Relaxed structures: amorphous Al79Hf21 oxynitride with 46% N

A learned potential made each cell by melting and quenching, and DFT then relaxed it at 0 K.

A cell of the glass, with its volume free (Al33Hf9N25O30), relaxed in r2SCAN+rVV10:
97
Lattice="10.3322 0 0 0 10.3322 0 0 0 10.3322" pbc="T T T"
O 2.464 1.897 0.097
Al 5.277 5.727 0.129
O 4.569 0.017 0.266
O 10.26 2.204 0.368
Hf 1.279 6.316 0.376
N 7.045 6.413 0.374
Al 6.319 8.131 0.376
Al 3.497 8.865 0.457
Al 6.688 2.977 0.627
O 9.737 5.462 0.592
Hf 0.643 0.079 0.679
N 0.691 8.272 0.856
Al 3.325 3.097 1.12
N 4.97 4.097 1.08
Al 7.666 10.185 1.377
N 6.744 1.436 1.721
O 1.865 3.962 1.658
Hf 9.977 3.7 1.841
N 7.849 3.931 1.797
N 2.54 6.579 1.921
Al 7.619 5.777 2.003
N 6.346 8.977 2.089
N 9.329 10.095 2.086
Hf 5.057 0.28 2.226
O 3.23 9.372 2.157
Al 9.85 8.323 2.3
O 3.862 2.075 2.467
O 1.278 0.829 2.707
Al 5.054 4.487 2.927
N 8.525 7.191 2.923
Al 2.08 5.177 2.974
Al 2.346 8.051 2.953
Al 7.582 2.436 3.109
N 6.149 5.968 3.389
Al 10.008 0.787 3.508
N 9.388 2.511 3.488
N 0.321 5.087 3.527
Al 6.8 7.844 3.479
O 0.722 8.352 3.72
Hf 2.665 1.425 3.995
O 6.183 3.35 3.98
N 3.591 4.924 4.02
Al 9.463 6.309 4.243
O 4.745 0.529 4.316
O 3.24 7.94 4.475
O 7.341 1.232 4.69
Al 6.873 4.867 4.833
N 1.605 2.824 4.894
Hf 4.658 6.516 5.096
N 6.014 8.296 5.097
Al 5.759 1.936 5.163
Hf 10.089 3.68 5.15
N 10.07 0.232 5.308
N 8.534 5.119 5.305
Al 2.97 3.864 5.355
Al 0.261 8.781 5.449
O 2.519 0.222 5.624
O 4.205 2.643 5.67
O 9.579 7.404 5.688
Hf 4.115 9.333 5.716
Al 8.509 0.925 6.044
N 5.731 5.168 6.206
Al 1.105 0.561 6.673
O 9.103 2.518 6.709
Al 6.639 8.924 6.746
O 6.482 2.501 6.847
O 0.366 5.121 6.759
O 2.96 4.586 6.945
O 4.071 7.571 6.876
Al 9.234 6.145 6.999
O 1.055 9.09 7.043
O 5.253 10.094 7.184
N 7.782 10.246 7.412
Hf 4.696 3.633 7.559
Al 6.452 5.921 7.739
Al 7.935 3.278 7.824
Al 1.653 5.292 7.901
O 6.848 7.622 7.866
O 1.41 1.622 8.004
Al 6.228 1.11 8.122
N 8.072 5.074 8.165
Al 3.913 6.974 8.55
N 9.514 7.403 8.593
N 4.626 1.951 8.65
N 4.948 5.369 8.715
Al 0.86 8.424 8.724
Al 8.587 9.103 8.707
N 2.067 6.879 8.812
O 7.239 2.45 9.279
O 1.393 4.315 9.323
O 10.086 9.942 9.27
Al 3.47 0.84 9.413
Al 1.119 2.606 9.414
Al 8.595 6.114 9.647
O 2.37 9.67 9.604
O 7.488 9.363 10.107
N 4.617 7.576 10.196

A cell of the glass, with its volume free (Al34Hf9N26O30), relaxed in r2SCAN+rVV10:
99
Lattice="10.417 0 0 0 10.417 0 0 0 10.417" pbc="T T T"
Al 7.906 7.379 0
O 6.982 3.449 0.103
Al 0.7 7.475 0.108
O 6.63 6.101 0.223
N 8.765 0.957 0.282
O 3.911 2.239 0.511
Al 0.046 0.162 0.742
N 1.133 1.627 0.84
Al 9.967 5.369 0.853
Hf 5.821 1.855 0.973
Al 3.784 4.086 0.968
Al 6.831 4.745 1.443
N 3.311 8.506 1.406
N 5.829 10.206 1.392
Hf 9.354 2.634 1.484
O 3.784 5.824 1.611
O 8.06 8.141 1.574
N 0.773 6.562 1.83
O 5.34 3.752 1.94
N 8.666 4.636 1.903
Hf 7.929 10.304 2.135
Al 2.595 7.001 2.202
O 2.794 3.513 2.42
Al 1.677 2.137 2.522
Al 4.671 9.164 2.477
N 9.925 10.229 2.462
N 7.649 1.903 2.654
O 5.601 7.655 2.805
O 0.145 2.944 3.142
Al 7.37 7.643 3.099
O 6.571 5.512 3.186
Al 4.303 3.416 3.376
Al 8.228 4.994 3.639
Al 0.208 6.772 3.683
O 4.698 1.855 3.802
Al 4.951 6.284 3.778
O 7.265 9.309 3.939
N 1.952 1.005 3.952
O 3.194 6.947 3.95
N 8.752 6.701 4.153
Hf 0.37 10.307 4.234
N 4.296 9.582 4.308
Al 7.861 2.096 4.477
O 4.196 4.748 4.456
O 0.952 5.287 4.577
N 0.926 8.252 4.59
Al 3.609 0.845 4.71
Al 2.878 8.428 4.944
N 8.394 3.833 5.048
Al 6.009 9.903 5.141
O 9.461 1.407 5.205
Hf 0.183 3.464 5.168
Al 2.633 5.001 5.329
O 6.686 1.21 5.443
O 5.589 6.85 5.457
O 2.123 3.283 5.76
Hf 7.57 6.76 5.939
Al 10.303 8.297 6.214
O 0.378 9.947 6.412
N 3.7 1.019 6.626
N 8.498 8.317 6.618
N 3.194 8.294 6.797
Al 9.717 0.764 6.888
Al 8.419 3.994 6.923
Al 4.487 6.906 6.866
N 3.062 5.642 6.991
N 5.826 9.729 7.018
Al 2.272 2.043 7.106
Hf 5.785 1.639 7.277
N 10.195 4.395 7.291
O 0.409 7.114 7.388
O 0.456 1.884 7.513
O 5.02 3.571 7.527
N 7.823 5.619 7.596
Al 3.969 9.786 7.637
Al 7.455 9.274 7.744
Al 2.127 7.07 7.752
N 7.506 2.845 7.938
O 8.447 0.326 7.959
Al 9.611 6.005 8.127
Al 3.529 4.311 8.219
O 5.38 6.551 8.314
Al 0.498 3.386 8.639
N 2.313 3.034 8.69
Hf 6.326 4.584 8.824
O 2.783 0.166 9.132
Al 7.854 1.517 9.198
N 6.038 1.052 9.354
O 7.218 8.697 9.439
O 4.466 8.863 9.386
N 2.323 7.224 9.574
N 4.331 4.777 9.785
N 9.551 6.625 9.914
Al 2.502 1.706 10.001
Al 5.852 9.761 10.011
Hf 4.349 6.808 10.202
Al 2.692 9.101 10.168
O 10.236 3.879 10.254
O 0.81 9.213 10.405

A cell of the glass, with its volume free (Al33Hf9N25O30), relaxed in r2SCAN+rVV10:
97
Lattice="10.4093 0 0 0 10.4093 0 0 0 10.4093" pbc="T T T"
N 7.1 1.505 0.195
O 7.956 5.263 0.426
Al 3.796 5.516 0.382
O 3.876 7.324 0.541
N 4.195 1.77 0.707
O 7.989 8.018 0.805
O 0.109 9.201 0.75
Al 1.872 3.137 0.915
O 0.066 3.246 0.926
Al 9.636 4.877 1.077
Al 2.993 0.326 1.166
Al 10.296 1.439 1.291
N 5.364 4.805 1.252
Al 9.674 7.964 1.613
N 2.672 4.562 1.68
N 1.656 1.437 1.902
N 0.005 6.318 1.948
Al 7.257 1.165 2.025
Al 3.967 7.913 2.199
O 3.741 9.65 2.327
Al 7.149 8.525 2.377
Hf 4.365 3.381 2.484
O 9.04 1.268 2.572
O 5.705 7.463 2.57
O 6.499 2.666 2.68
O 9.004 4.2 2.656
Al 1.641 5.821 2.753
Al 5.774 5.724 2.888
N 6.541 10.166 2.88
N 8.755 8.068 3.223
N 2.784 7.121 3.307
Al 7.676 3.598 3.589
Al 2.138 1.293 3.689
O 3.873 1.754 3.719
Hf 9.191 5.989 3.752
Hf 4.934 0.001 4.05
N 4.569 4.795 4.058
N 7.166 5.303 4.082
Al 9.471 1.437 4.365
N 0.848 5.262 4.46
Al 2.59 8.324 4.646
O 2.378 10.162 4.578
N 0.819 1.812 4.831
Al 9.447 8.561 4.808
O 8.437 2.753 4.961
O 4.366 8.652 5.018
O 0.826 8.408 5.155
Al 3.373 5.431 5.348
Al 5.948 4.878 5.429
N 9.361 10.293 5.399
N 9.266 6.925 5.686
Al 0.913 10.404 5.704
O 5.847 0.482 5.792
Hf 0.998 3.684 5.833
Al 0.676 6.601 5.832
O 6.028 3.215 6.069
O 2.487 6.892 6.146
N 2.872 3.961 6.435
O 4.912 6.107 6.399
Al 5.104 8.01 6.484
N 6.866 8.287 6.652
Hf 7.71 10.113 6.692
Al 7.98 6.892 6.949
Al 5.556 1.774 7.042
O 7.133 5.292 7.031
Hf 7.929 3.283 7.068
O 10.003 2.929 7.152
O 0.527 5.43 7.22
O 1.556 10.227 7.339
N 7.296 1.466 7.729
Al 2.693 7.078 7.991
N 3.996 8.392 7.965
Al 3.194 10.035 8.12
Al 3.328 4.005 8.231
Al 5.42 5.53 8.152
N 4.39 1.061 8.265
O 8.863 9.85 8.399
Al 0.004 6.321 8.634
O 8.754 6.899 8.595
O 1.109 7.697 8.616
N 5.363 3.773 8.749
N 3.547 5.709 8.887
Hf 0.019 3.188 9.118
O 8.353 3.516 9.054
O 6.093 6.807 9.241
Al 8.29 0.983 9.256
Hf 0.471 9.755 9.3
N 2.132 3.099 9.39
Al 3.205 1.672 9.515
Al 4.847 8.074 9.615
N 2.429 10.364 9.83
N 10.033 1.246 9.858
O 0.059 5.126 9.857
Al 7.681 6.798 10.011
Al 5.47 0.773 10.069
O 5.56 9.482 10.247
Hf 6.615 3.656 10.332

A cell of the glass, with its volume free (Al34Hf9N26O30), relaxed in r2SCAN+rVV10:
99
Lattice="10.3685 0 0 0 10.3685 0 0 0 10.3685" pbc="T T T"
Al 7.735 3.073 0.211
O 9.734 8.353 0.172
Hf 0.239 1.165 0.259
N 1.327 5.671 0.283
O 9.527 3.107 0.408
O 4.758 3.441 0.355
Al 6.73 8.493 0.725
N 7.165 4.804 0.805
Al 5.201 1.798 0.866
Hf 3.608 9.674 0.908
O 6.926 1.843 1.305
O 4.509 6.175 1.287
Al 5.404 4.678 1.436
N 5.379 8.995 1.815
Al 9.425 8.812 1.918
N 9.564 0.345 1.997
O 4.008 1.348 2.107
Al 1.378 5.606 2.144
Al 8.08 5.79 2.125
N 7.877 7.781 2.097
O 1.494 3.811 2.454
Al 8.069 1.298 2.592
N 9.904 5.661 2.559
Al 3.949 7.303 2.582
N 2.867 8.893 2.632
Al 10.129 3.854 3.032
O 4.905 4.181 3.046
O 8.612 2.876 3.14
Hf 3.167 2.858 3.295
N 2.476 6.391 3.502
N 0.012 8.568 3.489
Al 0.224 0.131 3.613
Hf 6.429 8.681 3.622
N 1.748 1.342 3.702
O 7.167 0.322 3.75
O 5.239 6.962 3.781
N 7.554 5.345 3.856
Al 1.748 8.108 3.914
Hf 3.513 0.004 4.014
Al 5.779 5.313 4.246
Hf 9.247 6.908 4.327
Al 8.209 3.837 4.777
N 4.406 1.861 4.867
N 10.185 3.738 4.889
O 9.909 0.901 5.054
Al 0.88 2.23 5.126
O 2.587 3.879 5.143
Al 3.122 5.674 5.14
N 5.141 9.486 5.068
O 7.775 8.033 5.163
N 2.358 9.245 5.252
Hf 6.198 0.899 5.541
O 7.203 2.729 5.82
N 4.861 4.919 5.781
N 0.137 6.663 5.88
Al 4.075 3.232 6.062
O 8.231 4.939 6.389
O 3.39 6.934 6.414
Al 4.022 8.648 6.384
Hf 10.202 4.736 6.644
Al 1.812 10.307 6.617
N 1.323 1.717 6.846
Al 7.318 8.517 6.823
N 7.776 10.325 7.012
Hf 9.534 1.055 7.146
O 5.7 7.776 7.148
Al 4.957 6.119 7.211
Al 10.349 7.856 7.197
O 0.344 9.553 7.25
O 5.547 0.695 7.464
Al 7.539 3.598 7.459
O 9.262 3.024 7.652
N 3.167 9.794 7.73
N 3.844 2.766 7.889
O 8.698 7.974 7.968
Al 2.002 2.892 8.116
N 1.259 4.588 8.158
O 6.488 4.975 8.239
Al 4.081 0.921 8.296
Al 6.928 0.725 8.601
O 1.097 7.451 8.624
N 4.124 5.557 8.822
Al 5.047 3.806 8.94
N 6.844 2.587 8.981
Al 2.306 5.853 9.013
Al 2.185 8.937 9.019
N 9.436 0.61 9.191
Al 8.839 9.276 9.228
O 9.199 5.654 9.435
Al 7.416 5.76 9.569
O 1.446 2.612 9.807
O 7.208 9.688 9.831
Al 0.378 4.139 9.863
O 6.411 7.174 9.936
O 4.626 0.72 9.986
Al 0.034 6.808 10.03
Al 4.636 6.852 10.012
N 3.396 8.1 10.045
O 1.722 10.17 10.266
